Relaxed point defects in Ba4Ta2O9 (P63/m)

Each is one defect in a periodic cell, named by the atoms that it adds and removes. Nearby atoms may have rearranged, and its site needn't be the most stable one. Unless it was free, the lattice is the bulk crystal's, which may come from another functional.

One O vacancy (Ba24O53Ta12, charge +2), loosely relaxed in r2SCAN:
89
Lattice="9.1425 5.2784 0 0 10.5569 0 0 0 16.5277" pbc="T T T"
Ba 6.302 10.516 0.012
Ba 2.976 5.324 0.095
Ba 9.116 15.729 0.084
O 4.222 11.127 1.493
O 1.432 1.438 1.567
O 3.571 3.387 1.646
O 7.365 5.919 1.872
O 4.496 6.51 1.85
O 6.438 8.688 1.862
O 1.266 5.895 1.999
O 0.39 8.69 1.97
O 7.55 11.802 1.954
Ba 6.129 3.538 2.231
Ba 3.082 8.774 2.204
Ba 9.117 8.806 2.321
Ta 3.076 12.304 2.452
Ta 6.095 7.032 2.728
Ta 0.006 7.044 2.842
O 2.784 10.801 3.926
O 1.892 2.766 3.991
O 4.516 12.817 3.999
Ba 9.138 5.296 4.15
Ba 3.057 5.287 4.17
O 5.828 5.512 4.211
O 7.527 7.58 4.224
O 4.891 8.003 4.231
Ba 6.099 10.538 4.171
O 8.86 10.821 4.335
O 7.978 13.343 4.317
O 1.442 7.587 4.352
Ta 3.043 1.759 5.441
Ta 6.076 7.023 5.72
Ta 9.125 12.363 5.837
Ba 6.058 3.534 6.117
Ba 3.032 8.794 6.133
Ba 0.012 3.523 6.169
O 1.429 1.182 6.266
O 4.281 11.151 6.291
O 3.374 3.385 6.369
O 7.319 5.863 6.564
O 4.475 6.516 6.631
O 6.498 8.649 6.597
O 1.131 5.864 6.725
O 7.492 11.936 6.687
O 0.417 8.656 6.84
Ba 5.905 10.594 8.205
Ba 0.095 0.274 8.257
Ba 2.984 5.102 8.289
O 1.061 2.974 9.44
O 7.934 10 9.785
O 2.626 7.224 9.946
O 5.822 12.619 9.937
Ba 9.01 12.563 9.913
O 7.558 4.467 10.075
O 4.545 9.449 10.132
O 1.66 9.986 10.206
O 4.639 4.7 10.287
Ba 5.874 7.06 10.347
Ba 3.141 12.255 10.582
Ta 0.002 3.748 10.802
Ta 6.082 3.63 10.946
Ta 2.947 8.788 10.942
O 0.617 5.236 11.782
O 7.845 8.136 11.948
O 1.238 2.63 12.295
O 7.356 13.189 12.278
O 4.263 7.832 12.358
O 1.625 8.286 12.447
Ba 6.005 10.614 12.37
O 4.719 2.927 12.464
O 6.291 5.1 12.537
O 3.297 10.362 12.511
Ba 9.12 15.715 12.481
Ba 3.208 5.301 12.575
Ta 0.085 3.312 13.777
Ta 3.088 8.848 13.937
Ta 6.153 14.047 13.93
Ba 0.056 6.95 14.107
O 7.893 9.85 14.22
Ba 6.007 7.001 14.433
O 8.719 7.049 14.647
O 1.538 4.001 14.714
O 2.77 7.124 14.701
O 4.737 9.305 14.747
Ba 3.198 12.268 14.693
O 5.858 12.332 14.688
O 7.834 14.458 14.697
O 4.927 4.551 14.911
O 1.881 9.941 14.871

One O vacancy (Ba24O53Ta12), loosely relaxed in r2SCAN:
89
Lattice="9.1425 5.2784 0 0 10.5569 0 0 0 16.5277" pbc="T T T"
Ba 2.992 5.255 0.02
Ba 9.12 5.353 0.014
Ba 6.152 10.55 0.034
O 1.406 1.384 1.742
O 4.227 11.14 1.697
O 3.51 3.406 1.762
O 1.215 5.888 1.845
O 4.464 6.521 1.848
O 0.392 8.707 1.799
O 7.515 11.862 1.844
O 7.328 5.916 1.856
O 6.435 8.698 1.882
Ba 6.108 3.55 2.22
Ba 3.054 8.794 2.196
Ba 9.102 8.824 2.357
Ta 3.052 1.768 2.594
Ta 6.068 7.037 2.723
Ta 9.139 12.353 2.688
O 1.895 2.784 4.103
O 2.782 10.794 4.064
O 4.518 12.818 4.112
Ba 0.004 0.028 4.173
Ba 3.023 5.294 4.178
O 5.805 5.511 4.213
O 1.441 7.604 4.184
O 7.518 7.56 4.224
O 4.875 8.014 4.217
Ba 6.094 10.543 4.193
O 8.854 10.835 4.188
O 7.97 13.363 4.182
Ta 3.05 12.311 5.569
Ta 6.068 7.03 5.714
Ta 9.123 12.35 5.676
Ba 6.09 3.538 6.12
Ba 3.02 8.788 6.109
O 1.403 1.208 6.332
Ba 0.008 3.524 6.348
O 3.421 3.388 6.462
O 1.231 5.908 6.506
O 6.468 8.681 6.546
O 4.259 11.141 6.457
O 7.491 11.85 6.496
O 7.304 5.884 6.582
O 4.456 6.535 6.606
O 0.361 8.696 6.594
Ba 0.082 0.178 8.316
Ba 2.923 5.156 8.322
Ba 6.078 10.568 8.281
O 1.181 2.81 9.156
O 8.311 10.059 9.542
O 4.739 4.598 10.144
O 2.687 7.136 10.095
O 4.658 9.345 10.142
O 1.786 9.932 10.144
O 5.908 12.458 10.112
O 7.662 14.822 10.127
Ba 6.054 7.037 10.445
Ba 3.195 12.235 10.448
Ba 9.099 12.406 10.411
Ta 0.1 3.49 10.54
Ta 6.107 3.576 10.977
Ta 3.044 8.775 10.976
O 1.248 2.584 12.043
O 7.705 8.316 12.143
O 0.184 5.092 12.217
O 4.251 7.806 12.444
O 7.321 13.15 12.446
O 4.677 2.989 12.462
O 6.34 5.081 12.473
Ba 3.06 5.315 12.464
O 1.617 8.261 12.462
O 3.315 10.325 12.479
Ba 0.011 10.504 12.463
Ba 6.084 10.596 12.458
Ta 9.125 8.84 13.592
Ta 6.099 3.528 13.962
Ta 3.07 8.814 13.965
Ba 2.987 1.8 14.333
Ba 0.018 6.989 14.334
Ba 6.161 7.07 14.329
O 8.885 7.124 14.441
O 1.606 4.096 14.476
O 7.87 9.855 14.599
O 4.911 4.718 14.83
O 2.652 7.162 14.791
O 4.713 9.253 14.787
O 1.862 9.974 14.837
O 5.676 12.429 14.78
O 7.745 14.519 14.8

One O vacancy (Ba24O53Ta12, charge -2), loosely relaxed in r2SCAN:
89
Lattice="9.1425 5.2784 0 0 10.5569 0 0 0 16.5277" pbc="T T T"
O 4.247 11.134 1.702
O 1.415 1.364 1.762
O 3.505 3.398 1.757
O 1.214 5.896 1.837
O 4.468 6.529 1.841
O 0.408 8.729 1.804
O 7.521 11.892 1.811
O 7.328 5.898 1.873
O 6.463 8.689 1.878
Ba 6.103 3.549 2.203
Ba 3.057 8.795 2.188
Ba 9.122 8.82 2.402
Ta 3.069 12.315 2.597
Ta 6.073 7.036 2.721
Ta 9.139 12.367 2.671
O 1.932 2.778 4.109
O 2.804 10.787 4.074
O 4.545 12.812 4.108
Ba 0.015 0.035 4.209
Ba 3.017 5.3 4.222
O 5.786 5.507 4.22
O 7.506 7.543 4.22
O 1.452 7.616 4.175
O 4.869 8.02 4.206
Ba 6.105 10.533 4.23
O 8.847 10.864 4.156
O 7.97 13.38 4.17
Ta 3.07 12.318 5.581
Ta 6.058 7.033 5.714
Ta 9.131 12.342 5.661
Ba 6.114 3.537 6.148
Ba 3.012 8.813 6.163
O 1.437 1.19 6.34
O 3.454 3.398 6.463
O 1.257 5.906 6.467
O 6.438 8.7 6.522
O 4.304 11.157 6.456
O 7.499 11.832 6.475
Ba 0.007 3.524 6.565
O 7.296 5.901 6.591
O 4.441 6.543 6.595
O 0.349 8.691 6.571
Ba 6.15 10.542 8.348
Ba 0.076 0.258 8.409
Ba 2.867 5.129 8.386
O 1.115 2.836 8.97
O 8.552 10.193 9.359
O 1.854 9.851 10.047
O 2.661 7.095 10.138
O 4.71 9.278 10.121
O 5.824 12.401 10.15
O 7.61 14.741 10.102
O 4.709 4.554 10.153
Ba 6.173 6.956 10.423
Ba 3.08 12.273 10.448
Ba 9.138 12.47 10.44
Ta 0.081 3.492 10.452
Ta 6.068 3.529 11
Ta 3.104 8.746 10.97
O 7.704 8.328 12.11
O 1.222 2.564 12.169
O 0.204 5.085 12.151
Ba 0.011 0.067 12.362
Ba 3.011 5.275 12.383
O 3.31 10.332 12.443
O 4.635 2.999 12.495
O 6.365 5.034 12.502
O 4.249 7.796 12.473
O 1.613 8.29 12.482
Ba 6.067 10.568 12.468
O 7.271 13.097 12.473
Ta 9.121 8.819 13.541
Ta 3.039 8.838 13.956
Ta 6.102 14.07 13.993
Ba 2.964 1.834 14.314
Ba 0.028 6.949 14.289
Ba 6.123 7.089 14.284
O 1.557 4.14 14.526
O 8.793 7.157 14.505
O 7.834 9.898 14.534
O 4.699 9.289 14.766
O 5.603 12.431 14.811
O 4.953 4.734 14.881
O 2.634 7.218 14.854
O 1.89 10.032 14.863
O 7.732 14.41 14.888
Ba 2.981 5.253 16.522
Ba 9.104 5.367 16.506
Ba 6.179 10.535 16.522

One O vacancy (Ba24O53Ta12, charge -1, atomic moments summing to 0.5 μB), loosely relaxed in r2SCAN:
89
Lattice="9.1425 5.2784 0 0 10.5569 0 0 0 16.5277" pbc="T T T"
Ba 2.984 5.25 0.009
Ba 9.11 5.366 0.002
Ba 6.17 10.542 0.015
O 4.246 11.137 1.705
O 1.415 1.364 1.768
O 3.501 3.4 1.766
O 1.213 5.896 1.838
O 4.471 6.526 1.839
O 0.408 8.727 1.805
O 7.521 11.89 1.814
O 7.33 5.901 1.872
O 6.463 8.689 1.878
Ba 6.1 3.55 2.215
Ba 3.059 8.794 2.195
Ba 9.123 8.82 2.414
Ta 3.068 12.315 2.604
Ta 6.074 7.037 2.723
Ta 9.139 12.366 2.675
O 1.925 2.774 4.118
O 2.804 10.787 4.08
O 4.538 12.814 4.117
Ba 0.016 0.034 4.194
Ba 3.019 5.296 4.209
O 5.791 5.51 4.223
O 7.509 7.546 4.226
O 1.451 7.614 4.178
O 4.872 8.017 4.209
Ba 6.105 10.537 4.222
O 8.851 10.861 4.166
O 7.972 13.377 4.174
Ta 3.064 12.316 5.586
Ta 6.064 7.032 5.715
Ta 9.132 12.345 5.664
Ba 6.107 3.536 6.13
Ba 3.018 8.809 6.134
O 1.429 1.189 6.348
O 3.44 3.394 6.476
Ba 0.011 3.519 6.541
O 1.25 5.904 6.478
O 6.452 8.696 6.529
O 4.295 11.154 6.468
O 7.499 11.839 6.48
O 7.298 5.898 6.596
O 4.446 6.544 6.604
O 0.354 8.693 6.583
Ba 6.138 10.553 8.322
Ba 0.07 0.214 8.375
Ba 2.891 5.151 8.357
O 1.109 2.766 9.037
O 8.545 10.169 9.36
O 2.691 7.115 10.128
O 4.698 9.293 10.125
O 1.823 9.884 10.097
O 5.848 12.409 10.147
O 7.622 14.75 10.107
O 4.717 4.56 10.151
Ba 6.121 6.976 10.432
Ba 3.114 12.273 10.447
Ba 9.138 12.457 10.427
Ta 0.071 3.501 10.465
Ta 6.079 3.535 10.996
Ta 3.088 8.767 10.975
O 1.215 2.549 12.125
O 0.189 5.081 12.14
O 7.701 8.327 12.093
Ba 0.011 0.01 12.41
Ba 3.019 5.294 12.394
O 3.312 10.33 12.448
O 4.645 3 12.486
O 6.352 5.051 12.49
O 4.242 7.805 12.464
O 1.617 8.276 12.48
Ba 6.066 10.588 12.477
O 7.285 13.116 12.465
Ta 9.119 8.818 13.539
Ta 6.105 3.525 13.985
Ta 3.037 8.834 13.966
Ba 2.979 1.83 14.321
Ba 0.019 6.954 14.297
Ba 6.122 7.087 14.307
O 1.564 4.132 14.48
O 8.808 7.148 14.471
O 7.835 9.874 14.523
O 4.692 9.288 14.771
O 1.862 10.031 14.829
O 5.633 12.434 14.798
O 7.747 14.453 14.848
O 4.942 4.732 14.869
O 2.631 7.213 14.851

One O vacancy (Ba24O53Ta12, charge +1, atomic moments summing to 0.4 μB), loosely relaxed in r2SCAN:
89
Lattice="9.1425 5.2784 0 0 10.5569 0 0 0 16.5277" pbc="T T T"
Ba 6.04 10.578 0.004
O 3.526 3.309 1.637
O 1.272 5.855 1.828
O 7.361 5.878 1.817
O 4.488 6.504 1.798
O 0.357 8.645 1.762
O 6.496 8.657 1.76
O 7.53 11.783 1.796
O 1.448 1.171 1.949
O 4.251 11.001 1.999
Ba 3.015 8.697 2.081
Ba 6.167 14.09 2.146
Ba 9.131 8.782 2.167
Ta 3.093 1.793 2.636
Ta 0.003 7.006 2.64
Ta 6.102 7.032 2.638
O 1.962 2.768 4.131
Ba 3.073 5.336 4.13
Ba 9.081 5.255 4.131
O 5.866 5.486 4.13
O 1.469 7.587 4.129
O 7.552 7.587 4.13
O 4.9 8.003 4.13
Ba 6.13 10.513 4.13
O 8.894 10.759 4.13
O 4.506 12.813 4.131
O 7.968 13.281 4.13
Ta 3.093 1.794 5.627
Ta 0.002 7.007 5.62
Ta 6.103 7.032 5.623
Ba 9.131 8.783 6.095
Ba 6.167 14.09 6.115
Ba 3.015 8.696 6.177
O 1.448 1.173 6.313
O 4.251 11 6.262
O 1.273 5.857 6.431
O 7.363 5.878 6.443
O 4.489 6.504 6.463
O 0.358 8.647 6.495
O 6.497 8.657 6.499
O 7.531 11.784 6.465
O 3.528 3.308 6.626
Ba 0.024 0.028 8.269
Ba 3.042 5.294 8.302
Ba 6.039 10.577 8.257
O 2.609 7.199 10.031
O 8.734 7.184 10.039
O 4.662 9.281 10.049
O 7.887 9.982 10.033
O 5.683 12.467 10.037
O 7.708 14.579 10.027
O 1.602 4.027 10.057
O 4.856 4.721 10.076
O 1.833 10.018 10.053
Ba 9.116 12.334 10.449
Ba 3.04 1.805 10.478
Ba 6.092 7.06 10.455
Ta 6.093 3.548 10.902
Ta 3.034 8.826 10.906
Ta 9.117 8.827 10.9
O 1.158 2.55 12.393
O 4.634 3.023 12.394
O 0.244 5.072 12.393
O 6.384 5.065 12.393
Ba 3.031 5.305 12.394
Ba 9.134 5.312 12.394
O 4.203 7.815 12.395
O 1.575 8.314 12.396
O 7.668 8.299 12.393
O 3.325 10.349 12.395
Ba 6.085 10.585 12.394
O 7.264 13.103 12.394
Ta 6.093 3.549 13.885
Ta 3.034 8.826 13.885
Ta 9.117 8.827 13.886
Ba 3.04 1.806 14.31
Ba 6.093 7.06 14.333
Ba 9.117 12.334 14.339
O 1.603 4.03 14.728
O 4.857 4.722 14.711
O 8.735 7.184 14.748
O 4.663 9.28 14.741
O 1.835 10.02 14.738
O 2.608 7.201 14.761
O 7.887 9.982 14.753
O 5.684 12.468 14.751
O 7.708 14.58 14.759
Ba 0.023 0.029 16.519
Ba 3.043 5.293 16.486
